Relaxed structures: Fm-3m Cu(111) on P21/c As2S3(010)

18 cells of Cu(111) on 2 of As2S3(010), with [1-21] along [100]; the film is strained by +1.1% and −2.6% in the plane and +0.5% along its normal. The learned potential PET-MAD placed the film on the substrate, for up to three pairs of terminations. DFT then relaxed up to 6 Å on each side of the interface, with the rest of the substrate held and the rest of the film rigid, and the same atoms of each slab alone.

The interface (As32Cu108S48), relaxed in r2SCAN+rVV10:
188
Lattice="4.2578 0 0 -0.1768 22.9432 0 0 0 43.2" pbc="T T F"
S 0.108 9.723 6.93
S 0.019 21.195 6.93
S 0.158 4.653 7.025
S 0.07 16.124 7.025
As 1.598 11.314 7.606
As 1.51 22.785 7.606
As 1.663 3.079 7.707
As 1.574 14.551 7.707
S 2.47 7.175 7.93
S 2.381 18.647 7.93
S 0.378 1.438 8.652
S 0.289 12.909 8.652
As 3.75 8.818 8.908
As 3.661 20.289 8.908
As 3.77 5.612 8.967
As 3.682 17.084 8.967
S 2.23 10.385 9.555
S 2.141 21.856 9.555
S 2.284 4.006 9.68
S 2.195 15.477 9.68
S 2.025 7.484 11.738
S 1.936 18.955 11.738
S 2.08 1.14 11.917
S 1.991 12.611 11.917
As 0.55 5.888 12.468
As 0.462 17.359 12.468
As 0.57 2.692 12.591
As 0.482 14.164 12.591
S 3.926 10.07 12.735
S 3.838 21.542 12.735
S 1.842 4.334 13.57
S 1.753 15.806 13.57
As 2.655 8.428 13.714
As 2.566 19.9 13.714
As 2.724 0.152 13.838
As 2.635 11.623 13.838
S 4.164 6.875 14.388
S 4.076 18.347 14.388
S 4.198 1.748 14.568
S 4.109 13.22 14.568
S -0.028 9.724 16.542
S -0.117 21.195 16.542
S 0.005 4.596 16.722
S -0.084 16.068 16.722
As 1.446 11.32 17.272
As 1.357 22.791 17.272
As 1.515 3.043 17.396
As 1.426 14.515 17.396
S 2.328 7.137 17.54
S 2.239 18.609 17.54
S 0.243 1.401 18.375
S 0.155 12.873 18.375
As 3.599 8.779 18.519
As 3.511 20.251 18.519
As 3.619 5.584 18.642
As 3.531 17.056 18.642
S 2.09 10.332 19.193
S 2.001 21.804 19.193
S 2.145 3.988 19.373
S 2.057 15.46 19.373
S 2.096 18.608 21.226
S 2.019 7.281 21.336
S 2.12 1.295 21.493
S 2.256 13.07 21.611
As 0.347 17.517 21.766
As 0.571 5.787 22.022
As 0.625 2.821 22.134
S 3.937 9.928 22.241
S 3.915 21.695 22.53
As 0.769 14.478 22.604
As 2.666 11.514 23.283
S 1.818 4.355 23.378
As 2.584 8.471 23.396
As 2.628 0.199 23.459
As 2.752 20.094 23.773
S 0.074 18.499 24.067
S 4.126 1.853 24.243
S 4.094 6.895 24.168
S 1.951 15.658 24.218
S 0.061 12.77 24.297
Cu 1.247 4.345 25.88
Cu 3.356 3.064 26.041
Cu 3.349 5.63 26.007
Cu 1.099 17.044 25.993
Cu 1.085 19.617 26.038
Cu 1.236 1.74 26.096
Cu 1.206 6.925 26.074
Cu 3.316 8.233 26.097
Cu 1.19 9.453 26.101
Cu 3.297 10.69 26.102
Cu 1.163 11.938 26.113
Cu 1.13 14.522 26.091
Cu 3.26 15.771 26.134
Cu 3.223 18.303 26.104
Cu 3.193 20.885 26.06
Cu 1.062 22.137 26.117
Cu 3.356 0.439 26.16
Cu 3.247 13.261 26.182
Cu 4.016 4.346 28.04
Cu 1.87 5.606 28.044
Cu 1.879 0.518 28.144
Cu 1.88 3.078 28.058
Cu 3.982 6.888 28.129
Cu 1.845 8.147 28.134
Cu 1.821 10.717 28.147
Cu 1.77 15.819 28.139
Cu 3.903 17.073 28.131
Cu 1.754 18.344 28.086
Cu 3.879 19.625 28.136
Cu 1.73 20.884 28.142
Cu 4.005 1.796 28.152
Cu 3.971 9.434 28.155
Cu 3.932 11.976 28.18
Cu 1.793 13.261 28.153
Cu 3.925 14.54 28.176
Cu 3.85 22.155 28.153
Cu 2.514 4.347 30.148
Cu 0.403 0.521 30.194
Cu 2.522 1.81 30.185
Cu 0.393 3.086 30.162
Cu 0.379 5.607 30.157
Cu 2.493 6.876 30.178
Cu 0.356 8.159 30.197
Cu 2.473 9.435 30.182
Cu 0.336 10.713 30.204
Cu 2.452 11.989 30.21
Cu 0.317 13.268 30.207
Cu 2.433 14.55 30.201
Cu 0.301 15.825 30.209
Cu 2.419 17.098 30.183
Cu 0.285 18.365 30.183
Cu 2.394 19.634 30.181
Cu 0.252 20.91 30.203
Cu 2.366 22.194 30.187
Cu 3.203 0.528 32.252
Cu 1.064 1.802 32.252
Cu 3.183 3.077 32.252
Cu 1.044 4.352 32.252
Cu 3.163 5.626 32.252
Cu 1.025 6.901 32.252
Cu 3.144 8.176 32.252
Cu 1.005 9.45 32.252
Cu 3.124 10.725 32.252
Cu 0.985 11.999 32.252
Cu 3.104 13.274 32.252
Cu 0.966 14.549 32.252
Cu 3.085 15.823 32.252
Cu 0.946 17.098 32.252
Cu 3.065 18.373 32.252
Cu 0.926 19.647 32.252
Cu 3.046 20.922 32.252
Cu 0.907 22.197 32.252
Cu 1.76 0.538 34.293
Cu 3.879 1.813 34.293
Cu 1.741 3.088 34.293
Cu 3.86 4.362 34.293
Cu 1.721 5.637 34.293
Cu 3.84 6.912 34.293
Cu 1.701 8.186 34.293
Cu 3.821 9.461 34.293
Cu 1.682 10.735 34.293
Cu 3.801 12.01 34.293
Cu 1.662 13.285 34.293
Cu 3.781 14.559 34.293
Cu 1.643 15.834 34.293
Cu 3.762 17.108 34.293
Cu 1.623 18.383 34.293
Cu 3.742 19.658 34.293
Cu 1.603 20.932 34.293
Cu 3.722 22.207 34.293
Cu 0.313 0.544 36.33
Cu 2.432 1.818 36.33
Cu 0.294 3.093 36.33
Cu 2.413 4.367 36.33
Cu 0.274 5.642 36.33
Cu 2.393 6.917 36.33
Cu 0.254 8.191 36.33
Cu 2.373 9.466 36.33
Cu 0.235 10.741 36.33
Cu 2.354 12.015 36.33
Cu 0.215 13.29 36.33
Cu 2.334 14.564 36.33
Cu 0.195 15.839 36.33
Cu 2.314 17.114 36.33
Cu 0.176 18.388 36.33
Cu 2.295 19.663 36.33
Cu 0.156 20.938 36.33
Cu 2.275 22.212 36.33

The strained slab of Fm-3m Cu(111) alone (Cu108), relaxed in r2SCAN+rVV10:
108
Lattice="4.2578 0 0 -0.1768 22.9432 0 0 0 24" pbc="T T F"
Cu 3.379 0.514 6.867
Cu 1.24 1.788 6.867
Cu 3.36 3.063 6.867
Cu 1.221 4.338 6.867
Cu 3.34 5.613 6.867
Cu 1.201 6.887 6.867
Cu 3.32 8.162 6.867
Cu 1.182 9.437 6.867
Cu 3.301 10.711 6.867
Cu 1.162 11.986 6.867
Cu 3.281 13.26 6.867
Cu 1.142 14.535 6.867
Cu 3.261 15.809 6.867
Cu 1.123 17.084 6.867
Cu 3.242 18.358 6.867
Cu 1.103 19.633 6.867
Cu 3.222 20.908 6.867
Cu 1.083 22.182 6.867
Cu 1.907 0.522 8.912
Cu 4.026 1.796 8.913
Cu 1.887 3.071 8.912
Cu 4.006 4.346 8.913
Cu 1.867 5.62 8.912
Cu 3.986 6.895 8.913
Cu 1.848 8.17 8.913
Cu 3.967 9.444 8.913
Cu 1.829 10.719 8.913
Cu 3.948 11.993 8.913
Cu 1.809 13.268 8.912
Cu 3.929 14.543 8.913
Cu 1.79 15.818 8.913
Cu 3.909 17.092 8.913
Cu 1.77 18.367 8.912
Cu 3.889 19.641 8.913
Cu 1.75 20.916 8.913
Cu 3.869 22.191 8.913
Cu 0.427 0.531 10.965
Cu 2.546 1.806 10.965
Cu 0.407 3.08 10.965
Cu 2.526 4.355 10.965
Cu 0.388 5.63 10.965
Cu 2.507 6.904 10.965
Cu 0.368 8.179 10.965
Cu 2.487 9.453 10.965
Cu 0.349 10.728 10.965
Cu 2.468 12.003 10.965
Cu 0.329 13.277 10.965
Cu 2.448 14.552 10.965
Cu 0.309 15.827 10.965
Cu 2.428 17.101 10.965
Cu 0.29 18.376 10.965
Cu 2.409 19.651 10.965
Cu 0.27 20.925 10.965
Cu 2.389 22.2 10.965
Cu 3.223 0.538 13.023
Cu 1.084 1.813 13.023
Cu 3.203 3.087 13.023
Cu 1.064 4.362 13.023
Cu 3.183 5.636 13.023
Cu 1.044 6.911 13.023
Cu 3.164 8.186 13.023
Cu 1.025 9.46 13.023
Cu 3.144 10.735 13.023
Cu 1.005 12.01 13.023
Cu 3.124 13.284 13.023
Cu 0.986 14.559 13.023
Cu 3.105 15.834 13.023
Cu 0.966 17.108 13.023
Cu 3.085 18.383 13.023
Cu 0.946 19.657 13.023
Cu 3.065 20.932 13.023
Cu 0.927 22.207 13.023
Cu 1.78 0.548 15.064
Cu 3.899 1.823 15.064
Cu 1.761 3.098 15.064
Cu 3.88 4.372 15.064
Cu 1.741 5.647 15.064
Cu 3.86 6.922 15.064
Cu 1.721 8.196 15.064
Cu 3.84 9.471 15.064
Cu 1.702 10.745 15.064
Cu 3.821 12.02 15.064
Cu 1.682 13.295 15.064
Cu 3.801 14.569 15.064
Cu 1.662 15.844 15.064
Cu 3.781 17.119 15.064
Cu 1.643 18.393 15.064
Cu 3.762 19.668 15.064
Cu 1.623 20.942 15.064
Cu 3.742 22.217 15.064
Cu 0.333 0.554 17.102
Cu 2.452 1.828 17.102
Cu 0.313 3.103 17.102
Cu 2.433 4.378 17.102
Cu 0.294 5.652 17.102
Cu 2.413 6.927 17.102
Cu 0.274 8.201 17.102
Cu 2.393 9.476 17.102
Cu 0.255 10.751 17.102
Cu 2.374 12.025 17.102
Cu 0.235 13.3 17.102
Cu 2.354 14.574 17.102
Cu 0.215 15.849 17.102
Cu 2.334 17.124 17.102
Cu 0.196 18.398 17.102
Cu 2.315 19.673 17.102
Cu 0.176 20.948 17.102
Cu 2.295 22.222 17.102
